Relaxed crystal structures

Sc4B2N3 (P-3m1), relaxed in r2SCAN:
{"group": "P-3m1", "cell": {"a": 3.161, "c": 11.381}, "sites": [["Sc", "2c", 0, 0, 0.1604], ["Sc", "2d", "1/3", "2/3", 0.3869], ["B", "2d", "1/3", "2/3", 0.0022], ["N", "1b", 0, 0, 0.5], ["N", "2d", "1/3", "2/3", 0.7297]]}

Sc4Ta2B6N3 (P-3m1), relaxed in r2SCAN:
{"group": "P-3m1", "cell": {"a": 3.122, "c": 18.033}, "sites": [["B", "2d", "1/3", "2/3", 0.0004], ["Ta", "2c", 0, 0, 0.0887], ["B", "2d", "1/3", "2/3", 0.1842], ["B", "2d", "1/3", "2/3", 0.8183], ["Sc", "2c", 0, 0, 0.2842], ["N", "2d", "1/3", "2/3", 0.6453], ["Sc", "2d", "1/3", "2/3", 0.4279], ["N", "1b", 0, 0, 0.5]]}

Sc3Hf2B4N3 (P3m1), relaxed in r2SCAN:
{"group": "P3m1", "cell": {"a": 3.152, "c": 14.87}, "sites": [["Hf", "1a", 0, 0, 0], ["B", "1b", "1/3", "2/3", 0.1192], ["B", "1c", "2/3", "1/3", 0.1142], ["Hf", "1a", 0, 0, 0.2326], ["N", "1c", "2/3", "1/3", 0.324], ["Sc", "1b", "1/3", "2/3", 0.4115], ["N", "1a", 0, 0, 0.499], ["Sc", "1c", "2/3", "1/3", 0.5857], ["N", "1b", "1/3", "2/3", 0.675], ["Sc", "1a", 0, 0, 0.7591], ["B", "1b", "1/3", "2/3", 0.8849], ["B", "1c", "2/3", "1/3", 0.8809]]}

Sc3Hf2B4N3 (P63mc), relaxed in r2SCAN:
{"group": "P6_3mc", "cell": {"a": 3.151, "c": 29.757}, "sites": [["Hf", "2a", 0, 0, 0], ["B", "2b", "1/3", "2/3", 0.0593], ["B", "2b", "1/3", "2/3", 0.5573], ["Hf", "2a", 0, 0, 0.1163], ["N", "2b", "1/3", "2/3", 0.662], ["Sc", "2b", "1/3", "2/3", 0.2057], ["N", "2a", 0, 0, 0.2494], ["Sc", "2b", "1/3", "2/3", 0.7927], ["N", "2b", "1/3", "2/3", 0.3374], ["Sc", "2a", 0, 0, 0.3794], ["B", "2b", "1/3", "2/3", 0.4418], ["B", "2b", "1/3", "2/3", 0.9409]]}

Sc3Ti2B4N3 (P63mc), relaxed in r2SCAN:
{"group": "P6_3mc", "cell": {"a": 3.088, "c": 28.874}, "sites": [["Ti", "2a", 0, 0, 0], ["B", "2b", "1/3", "2/3", 0.0562], ["B", "2b", "1/3", "2/3", 0.554], ["Ti", "2a", 0, 0, 0.1111], ["N", "2b", "1/3", "2/3", 0.6538], ["Sc", "2b", "1/3", "2/3", 0.1988], ["N", "2a", 0, 0, 0.2448], ["Sc", "2b", "1/3", "2/3", 0.7893], ["N", "2b", "1/3", "2/3", 0.3362], ["Sc", "2a", 0, 0, 0.3795], ["B", "2b", "1/3", "2/3", 0.4446], ["B", "2b", "1/3", "2/3", 0.9439]]}

Sc5Ta3B4C6 (P3m1), relaxed in r2SCAN:
{"group": "P3m1", "cell": {"a": 3.177, "c": 23.042}, "sites": [["Sc", "1a", 0, 0, 0], ["C", "1c", "2/3", "1/3", 0.058], ["Ta", "1b", "1/3", "2/3", 0.1139], ["C", "1a", 0, 0, 0.1661], ["Sc", "1c", "2/3", "1/3", 0.2275], ["C", "1b", "1/3", "2/3", 0.2886], ["Ta", "1a", 0, 0, 0.3403], ["B", "1b", "1/3", "2/3", 0.4157], ["B", "1c", "2/3", "1/3", 0.4133], ["Sc", "1a", 0, 0, 0.495], ["C", "1b", "1/3", "2/3", 0.5524], ["Ta", "1c", "2/3", "1/3", 0.6081], ["C", "1a", 0, 0, 0.6608], ["Sc", "1b", "1/3", "2/3", 0.7233], ["C", "1c", "2/3", "1/3", 0.7838], ["Sc", "1a", 0, 0, 0.8393], ["B", "1b", "1/3", "2/3", 0.9214], ["B", "1c", "2/3", "1/3", 0.9209]]}

Sc2ReB3 (Cmcm), relaxed in r2SCAN:
{"group": "Cmcm", "cell": {"a": 3.308, "b": 8.958, "c": 9.33}, "sites": [["Re", "4c", 0, 0.1264, 0.25], ["Sc", "8f", 0, 0.1516, 0.5864], ["B", "4c", 0, 0.4526, 0.25], ["B", "8f", 0, 0.4466, 0.5859]]}

Sc3Hf2B4N3 (P63/mmc), relaxed in r2SCAN:
{"group": "P6_3/mmc", "cell": {"a": 3.153, "c": 29.782}, "sites": [["N", "2a", 0, 0, 0], ["Sc", "4f", "1/3", "2/3", 0.0435], ["N", "4f", "1/3", "2/3", 0.5875], ["Hf", "4e", 0, 0, 0.1324], ["B", "4f", "1/3", "2/3", 0.1894], ["B", "4f", "1/3", "2/3", 0.692], ["Sc", "2b", 0, 0, 0.25]]}

Sc3Hf2B4N3 (P63mc), relaxed in PBEsol:
{"group": "P6_3mc", "cell": {"a": 3.135, "c": 29.495}, "sites": [["Hf", "2a", 0, 0, 0], ["B", "2b", "1/3", "2/3", 0.0592], ["B", "2b", "1/3", "2/3", 0.5574], ["Hf", "2a", 0, 0, 0.1167], ["N", "2b", "1/3", "2/3", 0.6621], ["Sc", "2b", "1/3", "2/3", 0.206], ["N", "2a", 0, 0, 0.2498], ["Sc", "2b", "1/3", "2/3", 0.793], ["N", "2b", "1/3", "2/3", 0.3379], ["Sc", "2a", 0, 0, 0.3796], ["B", "2b", "1/3", "2/3", 0.4418], ["B", "2b", "1/3", "2/3", 0.9411]]}

Sc3Hf2B4N3 (R-3m), relaxed in r2SCAN:
{"group": "R-3m", "cell": {"a": 3.148, "c": 44.874}, "sites": [["Sc", "3a", 0, 0, 0], ["N", "6c", 0, 0, 0.3623], ["Hf", "6c", 0, 0, 0.2743], ["B", "6c", 0, 0, 0.0972], ["B", "6c", 0, 0, 0.4312], ["Sc", "6c", 0, 0, 0.195], ["N", "3b", 0, 0, 0.5]]}
